Relaxed structures from a DFT study of an O vacancy near the interface of SiO2 on Si(001) (model 2)

They can include metastable forms and reference structures, such as a clean host or a free molecule. Learned potentials proposed many of the starting structures, and made any amorphous part.

A reaction's end (H9NO83Si167), relaxed in r2SCAN:
260
Lattice="12.1738 0 0 0 12.1738 0 0.0833 -0.0539 29.9199" pbc="T T T"
H 12.115 8.197 0.065
Si 9.058 6.962 0.212
Si 7.015 10.76 0.551
Si 4.09 5.259 0.678
O 7.841 7.948 0.664
Si 0.922 0.421 0.821
O 8.593 5.588 0.931
H 3.508 1.244 1.134
Si 10.045 3.023 1.101
O 3.84 6.81 1.063
Si 11.154 7.77 1.097
O 2.031 11.435 1.146
Si 4.894 1.772 1.234
Si 0.008 4.109 1.232
Si 10.897 11.658 1.265
Si 7.304 8.852 1.946
O 2.972 9.115 1.89
Si 6.134 0.067 2.223
Si 8.72 4.608 2.24
Si 1.121 2.347 2.305
Si 4.723 3.773 2.381
Si 3.524 7.664 2.421
Si 9.908 1.164 2.489
Si 12.041 6.083 2.471
Si 10.98 9.67 2.471
Si 2.499 10.579 2.46
Si 6.726 4.29 3.543
Si 5.573 8.013 3.51
Si 7.917 0.677 3.644
Si 9.018 9.203 3.627
Si 4.338 11.511 3.622
Si 2.942 3.02 3.69
Si 1.781 6.693 3.713
Si 10.259 5.476 3.829
Si 0.622 10.24 3.834
Si 11.634 1.827 3.883
Si 6.115 6.143 4.905
Si 3.665 1.179 4.984
Si 7.297 2.495 4.998
Si 4.925 9.728 5.02
Si 8.479 11.01 5.025
Si 2.376 4.855 5.06
Si 9.625 7.367 5.053
Si 0.036 12.123 5.138
Si 10.959 3.673 5.166
Si 1.206 8.449 5.176
Si 4.276 5.497 6.316
Si 1.882 0.58 6.427
Si 5.475 1.847 6.357
Si 9.1 3.052 6.435
Si 7.842 6.722 6.413
Si 11.486 7.908 6.442
Si 3.089 9.113 6.408
Si 6.69 10.376 6.409
Si 10.322 11.558 6.413
Si 0.603 4.289 6.496
Si 6.083 0.028 7.745
Si 4.867 3.676 7.723
Si 9.726 1.212 7.773
Si 1.238 2.416 7.78
Si 8.487 4.892 7.773
Si 12.13 6.11 7.827
Si 3.665 7.292 7.75
Si 7.267 8.551 7.776
Si 10.924 9.748 7.793
Si 2.473 10.938 7.784
Si 7.906 0.6 9.119
Si 11.574 1.796 9.129
Si 3.055 3.054 9.126
Si 6.672 4.268 9.131
Si 1.821 6.739 9.13
Si 5.448 7.942 9.135
Si 9.093 9.143 9.137
Si 0.611 10.352 9.124
Si 4.282 11.593 9.132
Si 10.306 5.483 9.163
Si 3.652 1.22 10.508
Si 7.265 2.405 10.469
Si 10.935 3.621 10.469
Si 2.433 4.896 10.461
Si 6.082 6.125 10.474
Si 9.714 7.34 10.5
Si 1.217 8.559 10.521
Si 4.863 9.779 10.502
Si 8.515 10.969 10.509
Si 12.188 12.151 10.523
Si 9.1 2.973 11.802
Si 0.596 4.273 11.792
Si 4.263 5.511 11.82
Si 7.889 6.755 11.849
Si 1.846 0.583 11.898
Si 5.465 1.814 11.885
Si 11.533 7.964 11.865
Si 3.037 9.221 11.881
Si 6.683 10.394 11.863
Si 10.36 11.52 11.886
Si 1.242 2.471 13.149
Si 8.47 4.837 13.066
Si 12.116 6.093 13.134
Si 3.681 7.366 13.144
Si 9.709 1.163 13.208
Si 4.882 3.69 13.187
Si 7.35 8.621 13.233
Si 6.008 -0.024 13.289
Si 10.98 9.741 13.349
Si 2.419 10.963 13.384
Si 10.241 5.421 14.427
Si 1.793 6.782 14.382
Si 11.589 1.83 14.454
Si 3.068 3.077 14.518
Si 6.737 4.27 14.528
Si 5.512 7.985 14.517
Si 7.872 0.521 14.586
Si 9.139 9.162 14.727
Si 0.591 10.366 14.813
Si 4.237 11.558 14.8
Si 2.483 5.019 15.697
Si 7.41 2.435 15.844
Si 10.95 3.638 15.786
Si 6.359 6.215 15.799
Si 9.415 7.087 15.863
Si 12.177 0.202 16.019
Si 3.617 1.353 16.022
Si 1.129 8.341 16.028
Si 4.841 9.59 16.127
Si 8.488 10.991 16.152
O 7.874 6.651 16.437
Si 0.452 4.779 16.928
Si 4.218 6.051 16.995
Si 11.563 6.986 17.089
Si 10.117 0.268 17.215
Si 5.582 2.008 17.201
Si 9.359 2.583 17.189
Si 3.203 8.231 17.313
Si 1.668 1.26 17.357
Si 6.735 9.98 17.542
O 5.483 3.394 18.068
O 6.009 0.872 18.283
H 2.029 0.227 18.367
Si 1.384 3.475 18.636
Si 4.355 4.405 18.632
O 9.158 3.319 18.67
O 11.398 7.397 18.693
O 10.509 9.917 18.754
O 3.021 3.508 18.86
O 2.97 8.487 18.939
Si 5.966 11.614 19.014
H 1.875 5.991 19.254
Si 7.326 8.423 19.339
Si 10.62 11.47 19.253
O 8.896 7.934 19.361
Si 10.428 8.459 19.438
O 6.319 7.129 19.5
O 4.462 11.387 19.592
N 1.418 5.244 19.772
O 0.525 2.812 19.859
O 12.11 11.729 19.865
H 0.506 5.613 20.031
O 4.851 4.97 20.071
Si 8.933 3.088 20.258
O 6.941 11.634 20.31
O 8.042 1.772 20.493
O 9.577 11.749 20.474
H 1.945 5.125 20.636
Si 5.423 6.372 20.637
Si 2.979 8.351 20.555
H 7.122 9.196 20.582
O 2.337 0.055 20.891
O 11.041 8.652 20.92
Si 8.181 0.235 20.977
O 10.342 2.82 20.997
O 8.223 4.359 20.977
O 4.126 7.287 21.017
Si 3.664 11.304 20.99
O 1.497 7.911 21.057
Si 0.757 12.098 21.212
Si 11.919 2.699 21.255
O 3.277 9.761 21.251
O 11.724 6.372 21.822
Si 12.209 7.921 21.765
O 0.158 1.271 21.882
O 6.344 5.955 21.91
O 4.595 11.753 22.226
O 0.144 3.861 22.299
Si 7.333 4.718 22.294
O 0.634 10.914 22.285
H 8.119 0.13 22.437
O 6.543 3.37 22.744
Si 12 5.282 22.981
O 12.221 8.616 23.231
O 8.239 5.165 23.567
Si 12.192 10.205 23.581
O 1.144 5.795 23.737
Si 4.587 0.009 23.779
O 4.92 1.581 23.814
O 10.691 10.772 23.797
O 10.795 5.292 24.029
Si 6.095 2.629 24.116
O 3.121 11.882 24.398
Si 9.405 4.768 24.624
O 5.694 11.404 24.645
O 7.325 1.838 24.828
O 9.553 3.159 24.751
O 8.191 10.642 24.782
O 0.94 10.491 24.887
O 3.239 5.205 25.008
O 5.598 6.363 24.968
O 6.303 8.887 24.965
Si 9.709 11.095 25.043
O 5.513 3.756 25.104
Si 1.659 5.406 25.207
O 9.654 0.532 25.271
Si 6.712 10.397 25.364
Si 8.819 1.908 25.462
Si 4.744 5.1 25.512
Si 2.37 10.971 25.494
O 0.968 3.985 25.616
Si 6.033 7.61 25.898
O 3.29 9.701 25.893
O 9.171 5.457 26.071
O 1.298 6.626 26.213
O 10.296 10.163 26.225
O 2.909 2.478 26.561
O 7.367 7.257 26.738
O 0.443 1.563 26.819
Si 1.369 2.917 26.778
O 4.842 7.913 26.949
O 2.143 11.767 26.88
O 8.733 2.241 27.038
O 6.662 10.544 26.995
O 4.715 5.167 27.127
H 3.611 2.638 27.201
Si 8.263 6.03 27.285
Si 3.717 9.005 27.302
O 12.01 8.503 27.5
Si 1.087 7.437 27.605
Si 11.118 9.874 27.576
Si 0.893 0.236 27.671
O 7.29 4.822 27.775
O 11.996 11.213 27.843
O 2.415 8.306 27.956
O 5.419 2.925 28.093
O 1.127 3.698 28.154
Si 5.755 4.518 28.167
O 5.494 0.305 28.273
O 4.403 10.07 28.325
Si 5.822 10.878 28.371
O 9.269 0.162 28.501
O 9.147 6.596 28.523
Si 8.857 1.73 28.551
O 0.905 6.282 28.742
O 9.995 9.796 28.766
Si 5.848 1.683 29.059
O 1.262 0.747 29.167
O 7.441 1.826 29.321
Si 1.296 4.791 29.312
O 9.862 2.661 29.408
O 5.476 5.139 29.622
Si 9.381 11.103 29.591
O 2.869 4.725 29.758

A reaction's end (H9NO83Si167), relaxed in r2SCAN:
260
Lattice="12.1738 0 0 0 12.1738 0 0.0833 -0.0539 29.9199" pbc="T T T"
H 12.141 8.189 0.058
Si 9.084 6.949 0.196
Si 7.051 10.752 0.545
O 7.871 7.938 0.65
Si 4.126 5.246 0.671
Si 0.953 0.416 0.826
O 8.618 5.578 0.921
H 3.546 1.233 1.113
Si 10.076 3.011 1.085
O 3.878 6.798 1.055
Si 11.179 7.757 1.086
O 2.061 11.425 1.14
Si 4.931 1.761 1.219
Si 0.04 4.094 1.222
Si 10.928 11.65 1.261
Si 7.336 8.841 1.933
O 3 9.101 1.881
Si 6.163 0.055 2.216
Si 8.748 4.594 2.225
Si 1.149 2.337 2.306
Si 4.753 3.758 2.372
Si 3.555 7.651 2.411
Si 9.934 1.155 2.481
Si 12.069 6.07 2.459
Si 11.007 9.657 2.462
Si 2.528 10.565 2.452
Si 6.755 4.277 3.533
Si 5.604 8.003 3.5
Si 7.944 0.666 3.636
Si 9.046 9.191 3.617
Si 4.367 11.498 3.615
Si 2.974 3.007 3.684
Si 1.81 6.678 3.701
Si 10.286 5.461 3.816
Si 0.65 10.224 3.825
Si 11.659 1.815 3.877
Si 6.144 6.131 4.893
Si 3.691 1.164 4.979
Si 7.322 2.483 4.99
Si 9.653 7.353 5.04
Si 4.953 9.716 5.014
Si 8.505 10.997 5.015
Si 2.405 4.841 5.051
Si 0.061 12.107 5.129
Si 10.983 3.66 5.156
Si 1.235 8.431 5.165
Si 4.305 5.485 6.304
Si 1.906 0.564 6.42
Si 5.501 1.834 6.351
Si 9.125 3.039 6.426
Si 7.871 6.709 6.402
Si 11.513 7.891 6.429
Si 3.116 9.095 6.4
Si 6.718 10.364 6.404
Si 10.346 11.545 6.403
Si 0.628 4.273 6.484
Si 6.111 0.017 7.74
Si 4.894 3.667 7.713
Si 3.692 7.274 7.744
Si 9.751 1.2 7.764
Si 1.259 2.401 7.771
Si 8.514 4.879 7.763
Si 12.153 6.093 7.814
Si 7.294 8.536 7.767
Si 10.947 9.732 7.777
Si 2.495 10.918 7.774
Si 7.935 0.589 9.117
Si 11.594 1.786 9.125
Si 3.076 3.049 9.108
Si 6.702 4.255 9.121
Si 1.841 6.723 9.118
Si 5.48 7.917 9.127
Si 9.122 9.126 9.127
Si 0.627 10.337 9.111
Si 4.306 11.572 9.118
Si 10.332 5.467 9.155
Si 3.675 1.212 10.475
Si 7.303 2.4 10.467
Si 10.96 3.612 10.473
Si 2.446 4.882 10.454
Si 6.11 6.099 10.474
Si 9.739 7.322 10.491
Si 1.224 8.541 10.504
Si 4.888 9.754 10.486
Si 8.547 10.952 10.498
Si 0.032 12.138 10.512
Si 9.132 2.969 11.82
Si 0.609 4.281 11.806
Si 4.277 5.491 11.806
Si 7.924 6.728 11.849
Si 3.047 9.201 11.845
Si 6.719 10.356 11.843
Si 1.87 0.589 11.863
Si 5.49 1.789 11.851
Si 11.547 7.94 11.865
Si 10.385 11.498 11.888
Si 1.258 2.463 13.138
Si 8.505 4.829 13.103
Si 3.653 7.343 13.114
Si 9.736 1.144 13.214
Si 4.893 3.65 13.153
Si 12.133 6.093 13.171
Si 7.371 8.585 13.23
Si 6.048 12.124 13.243
Si 2.442 10.967 13.32
Si 11.008 9.717 13.35
Si 1.784 6.842 14.422
Si 11.617 1.824 14.466
Si 3.082 3.058 14.508
Si 6.722 4.248 14.501
Si 10.267 5.437 14.499
Si 5.483 7.974 14.46
Si 7.889 0.495 14.575
Si 9.162 9.142 14.74
Si 4.278 11.518 14.723
Si 0.663 10.332 14.76
Si 2.516 5.031 15.658
Si 6.221 6.18 15.746
Si 7.406 2.417 15.815
Si 10.924 3.596 15.833
Si 9.262 7.066 15.9
Si 12.193 0.133 15.974
Si 3.689 1.291 15.961
Si 1.152 8.406 16.06
Si 4.876 9.595 16.081
Si 8.509 10.968 16.148
O 7.704 6.647 16.382
Si 0.634 4.426 16.926
Si 4.161 6.09 17.007
Si 10.154 0.203 17.202
Si 5.588 2.025 17.187
Si 9.318 2.472 17.208
Si 3.222 8.308 17.232
Si 1.825 0.87 17.338
H 0.402 6.83 17.306
Si 6.719 10.036 17.507
N 12.161 5.959 17.783
Si 10.37 6.375 17.84
O 5.343 3.427 17.976
H 9.737 5.096 18.189
H 2.208 11.914 18.221
O 6.068 0.989 18.344
Si 1.51 2.953 18.49
Si 4.281 4.448 18.645
O 8.969 3.047 18.724
H 0.3 6 18.758
O 3.058 8.586 18.865
O 10.426 9.934 18.909
O 2.93 3.601 18.988
Si 6.021 11.687 18.986
O 10.389 7.301 19.157
Si 10.665 11.505 19.287
O 6.336 7.147 19.538
Si 6.942 8.677 19.52
O 4.537 11.474 19.611
O 0.528 2.966 19.784
O 12.187 11.743 19.832
Si 10.032 8.695 19.862
O 4.893 4.96 20.052
O 8.448 8.709 20.174
O 7.1 11.62 20.198
Si 8.887 3.036 20.343
Si 2.977 8.381 20.465
H 6.067 9.373 20.485
O 9.703 11.902 20.54
Si 5.398 6.375 20.638
O 2.394 0.098 20.869
O 8.041 1.769 20.854
O 10.374 2.894 20.939
O 1.452 7.978 20.88
O 8.193 4.366 20.968
O 4.082 7.285 20.965
Si 3.708 11.319 20.984
Si 8.236 0.18 21.067
O 11.007 8.812 21.137
Si 0.813 -0.031 21.194
Si 11.951 2.78 21.195
O 3.276 9.782 21.197
O 0.212 1.346 21.788
O 11.771 6.444 21.803
Si 0.083 7.985 21.761
O 6.314 5.975 21.924
O 4.634 11.721 22.24
O 0.171 3.912 22.258
Si 7.314 4.744 22.295
O 0.681 11.011 22.313
H 8.103 12.003 22.48
O 6.516 3.411 22.758
Si 12.034 5.332 22.94
O 0.261 8.656 23.232
O 8.248 5.176 23.554
Si 0.099 10.235 23.589
O 1.163 5.816 23.739
Si 4.637 -0.002 23.788
O 4.962 1.57 23.807
O 10.74 10.724 23.794
O 10.809 5.319 23.972
Si 6.115 2.636 24.12
O 3.177 11.887 24.42
Si 9.436 4.778 24.589
O 5.753 11.4 24.647
O 9.594 3.167 24.716
O 7.367 1.852 24.803
O 8.241 10.61 24.795
O 0.976 10.552 24.916
O 3.255 5.195 25.011
O 5.617 6.345 24.966
O 6.331 8.874 24.957
Si 9.759 11.083 25.031
O 5.524 3.735 25.135
O 9.691 0.528 25.215
Si 1.674 5.402 25.2
Si 8.867 1.91 25.426
Si 6.758 10.377 25.366
Si 4.757 5.088 25.518
Si 2.418 10.991 25.52
O 0.978 3.98 25.603
Si 6.059 7.596 25.889
O 3.318 9.703 25.907
O 9.205 5.45 26.048
O 1.323 6.614 26.22
O 10.351 10.185 26.234
O 2.934 2.486 26.533
O 7.397 7.244 26.723
O 0.474 1.555 26.82
Si 1.393 2.915 26.762
O 4.874 7.906 26.942
O 2.204 11.784 26.91
O 8.796 2.226 27.008
O 6.699 10.521 26.997
O 4.734 5.167 27.134
H 3.634 2.622 27.181
Si 8.294 6.015 27.264
Si 3.751 8.994 27.308
O 12.049 8.499 27.502
Si 1.121 7.427 27.609
Si 11.166 9.875 27.582
Si 0.935 0.24 27.684
O 7.317 4.807 27.753
O 12.054 11.204 27.864
O 2.452 8.292 27.962
O 5.443 2.915 28.082
O 1.161 3.696 28.142
Si 5.784 4.507 28.157
O 5.528 0.291 28.262
O 4.441 10.053 28.334
Si 5.858 10.864 28.369
O 9.308 0.151 28.487
Si 8.899 1.72 28.525
O 9.174 6.579 28.508
O 0.937 6.275 28.75
O 10.036 9.789 28.766
Si 5.884 1.672 29.041
O 1.292 0.764 29.178
O 7.479 1.821 29.285
Si 1.331 4.781 29.306
O 9.898 2.649 29.392
O 5.515 5.121 29.619
Si 9.417 11.097 29.583
O 2.904 4.712 29.753

A reaction's end (H9NO83Si167), relaxed in r2SCAN:
260
Lattice="12.1738 0 0 0 12.1738 0 0.0833 -0.0539 29.9199" pbc="T T T"
H 12.113 8.197 0.063
Si 9.059 6.963 0.212
Si 7.015 10.76 0.551
Si 4.09 5.259 0.678
O 7.842 7.948 0.665
Si 0.922 0.421 0.821
O 8.594 5.588 0.931
H 3.508 1.244 1.135
Si 10.045 3.023 1.101
O 3.841 6.811 1.063
Si 11.153 7.77 1.097
O 2.032 11.435 1.146
Si 4.894 1.772 1.234
Si 0.008 4.109 1.232
Si 10.897 11.658 1.265
Si 7.304 8.853 1.946
O 2.972 9.115 1.89
Si 6.134 0.067 2.223
Si 8.72 4.608 2.24
Si 1.121 2.347 2.305
Si 4.723 3.773 2.381
Si 3.524 7.664 2.421
Si 9.908 1.164 2.489
Si 12.042 6.083 2.471
Si 10.98 9.67 2.471
Si 2.499 10.579 2.461
Si 6.726 4.29 3.543
Si 5.573 8.013 3.51
Si 7.917 0.677 3.644
Si 9.018 9.204 3.627
Si 4.338 11.511 3.622
Si 2.942 3.02 3.69
Si 1.781 6.693 3.713
Si 10.259 5.476 3.829
Si 0.622 10.24 3.834
Si 11.634 1.828 3.883
Si 6.115 6.143 4.905
Si 3.665 1.179 4.984
Si 7.297 2.495 4.998
Si 4.926 9.728 5.021
Si 8.479 11.01 5.025
Si 2.377 4.855 5.06
Si 9.625 7.367 5.053
Si 0.036 12.123 5.138
Si 10.959 3.673 5.166
Si 1.206 8.449 5.176
Si 4.276 5.497 6.317
Si 1.882 0.58 6.427
Si 5.475 1.847 6.357
Si 9.1 3.052 6.435
Si 7.842 6.722 6.413
Si 11.486 7.908 6.443
Si 3.089 9.113 6.408
Si 6.69 10.377 6.41
Si 10.322 11.558 6.413
Si 0.603 4.289 6.496
Si 6.083 0.028 7.745
Si 4.867 3.676 7.723
Si 9.726 1.212 7.773
Si 1.239 2.416 7.78
Si 8.487 4.892 7.773
Si 12.13 6.111 7.827
Si 3.665 7.293 7.751
Si 7.267 8.552 7.776
Si 10.924 9.749 7.793
Si 2.473 10.938 7.784
Si 7.906 0.6 9.12
Si 11.574 1.796 9.129
Si 3.056 3.054 9.126
Si 6.672 4.269 9.131
Si 1.821 6.739 9.131
Si 5.449 7.942 9.135
Si 9.093 9.143 9.137
Si 0.611 10.352 9.125
Si 4.282 11.593 9.132
Si 10.306 5.483 9.163
Si 3.652 1.221 10.509
Si 7.266 2.405 10.47
Si 10.935 3.622 10.47
Si 2.433 4.897 10.461
Si 6.082 6.125 10.474
Si 9.714 7.34 10.5
Si 1.217 8.559 10.521
Si 4.863 9.78 10.503
Si 8.515 10.969 10.509
Si 12.188 12.152 10.524
Si 9.1 2.973 11.803
Si 0.596 4.274 11.792
Si 4.263 5.511 11.821
Si 7.889 6.755 11.85
Si 1.846 0.584 11.898
Si 5.465 1.814 11.886
Si 11.533 7.964 11.866
Si 3.037 9.221 11.881
Si 6.683 10.395 11.863
Si 10.36 11.52 11.886
Si 1.242 2.471 13.149
Si 8.47 4.837 13.066
Si 12.116 6.093 13.134
Si 3.682 7.366 13.145
Si 9.709 1.164 13.208
Si 4.883 3.691 13.187
Si 7.35 8.621 13.233
Si 6.008 -0.024 13.289
Si 10.981 9.742 13.349
Si 2.419 10.963 13.384
Si 10.242 5.421 14.427
Si 1.793 6.782 14.383
Si 11.59 1.83 14.454
Si 3.068 3.077 14.518
Si 6.737 4.27 14.529
Si 5.512 7.985 14.517
Si 7.873 0.521 14.587
Si 9.14 9.163 14.727
Si 0.591 10.367 14.814
Si 4.238 11.558 14.801
Si 2.484 5.019 15.697
Si 7.411 2.435 15.845
Si 10.951 3.638 15.786
Si 6.36 6.216 15.8
Si 9.415 7.087 15.864
Si 12.178 0.202 16.019
Si 3.618 1.353 16.022
Si 1.129 8.341 16.028
Si 4.842 9.591 16.128
Si 8.488 10.992 16.152
O 7.875 6.652 16.437
Si 0.453 4.779 16.929
Si 4.218 6.051 16.996
Si 11.563 6.986 17.09
Si 10.117 0.268 17.215
Si 5.582 2.008 17.202
Si 9.359 2.583 17.189
Si 3.203 8.231 17.314
Si 1.669 1.26 17.358
Si 6.736 9.98 17.543
O 5.483 3.395 18.069
O 6.006 0.872 18.284
H 2.03 0.225 18.367
Si 1.384 3.474 18.636
Si 4.355 4.405 18.632
O 9.159 3.32 18.67
O 11.399 7.397 18.693
O 10.509 9.917 18.753
O 3.021 3.508 18.861
O 2.969 8.486 18.94
Si 5.965 11.613 19.015
H 1.878 5.989 19.257
Si 7.327 8.423 19.34
Si 10.62 11.47 19.253
O 8.897 7.934 19.36
Si 10.428 8.459 19.437
O 6.319 7.131 19.501
O 4.462 11.385 19.593
N 1.417 5.244 19.773
O 0.524 2.811 19.858
O 12.109 11.73 19.865
H 0.505 5.616 20.029
O 4.852 4.971 20.071
Si 8.932 3.089 20.258
O 6.939 11.636 20.312
O 8.042 1.773 20.49
O 9.575 11.748 20.472
H 1.941 5.123 20.639
Si 5.423 6.372 20.638
Si 2.978 8.35 20.556
H 7.125 9.197 20.584
O 2.337 0.056 20.891
O 11.041 8.653 20.92
Si 8.181 0.236 20.977
O 10.34 2.819 20.998
O 8.222 4.359 20.976
O 4.126 7.288 21.018
Si 3.663 11.303 20.991
O 1.497 7.908 21.059
Si 0.757 12.098 21.213
Si 11.918 2.699 21.255
O 3.273 9.761 21.252
O 11.722 6.372 21.823
Si 12.208 7.921 21.766
O 0.157 1.271 21.883
O 6.344 5.956 21.911
O 4.594 11.752 22.227
O 0.143 3.861 22.298
Si 7.333 4.719 22.294
O 0.633 10.914 22.285
H 8.121 0.133 22.436
O 6.544 3.371 22.745
Si 12 5.282 22.981
O 12.221 8.616 23.232
O 8.241 5.166 23.566
Si 12.192 10.205 23.581
O 1.146 5.794 23.735
Si 4.586 0.009 23.779
O 4.921 1.581 23.812
O 10.691 10.773 23.797
O 10.798 5.292 24.032
Si 6.095 2.629 24.115
O 3.121 11.884 24.398
Si 9.406 4.768 24.624
O 5.693 11.404 24.645
O 7.325 1.837 24.828
O 9.552 3.159 24.751
O 8.19 10.643 24.782
O 0.94 10.491 24.887
O 3.24 5.207 25.007
O 5.6 6.362 24.968
O 6.303 8.887 24.965
Si 9.709 11.096 25.043
O 5.512 3.756 25.104
Si 1.66 5.406 25.207
O 9.654 0.533 25.271
Si 6.712 10.397 25.364
Si 8.819 1.908 25.462
Si 4.745 5.1 25.511
Si 2.37 10.971 25.494
O 0.97 3.985 25.616
Si 6.034 7.61 25.898
O 3.29 9.701 25.892
O 9.17 5.458 26.07
O 1.298 6.626 26.211
O 10.295 10.163 26.225
O 2.909 2.473 26.563
O 7.368 7.258 26.739
O 0.444 1.562 26.818
Si 1.37 2.916 26.778
O 4.841 7.913 26.947
O 2.143 11.766 26.88
O 8.733 2.241 27.038
O 6.662 10.544 26.995
O 4.715 5.167 27.127
H 3.614 2.643 27.199
Si 8.263 6.031 27.285
Si 3.716 9.005 27.301
O 12.01 8.503 27.499
Si 1.086 7.436 27.604
Si 11.117 9.874 27.576
Si 0.893 0.236 27.671
O 7.29 4.823 27.775
O 11.996 11.213 27.843
O 2.414 8.306 27.955
O 5.42 2.925 28.093
O 1.128 3.698 28.154
Si 5.755 4.518 28.167
O 5.493 0.305 28.273
O 4.403 10.069 28.324
Si 5.821 10.878 28.371
O 9.269 0.162 28.502
O 9.147 6.597 28.523
Si 8.857 1.73 28.552
O 0.904 6.282 28.741
O 9.995 9.796 28.766
Si 5.848 1.682 29.059
O 1.261 0.747 29.167
O 7.441 1.826 29.321
Si 1.296 4.791 29.311
O 9.861 2.661 29.408
O 5.476 5.139 29.622
Si 9.381 11.103 29.591
O 2.869 4.726 29.758
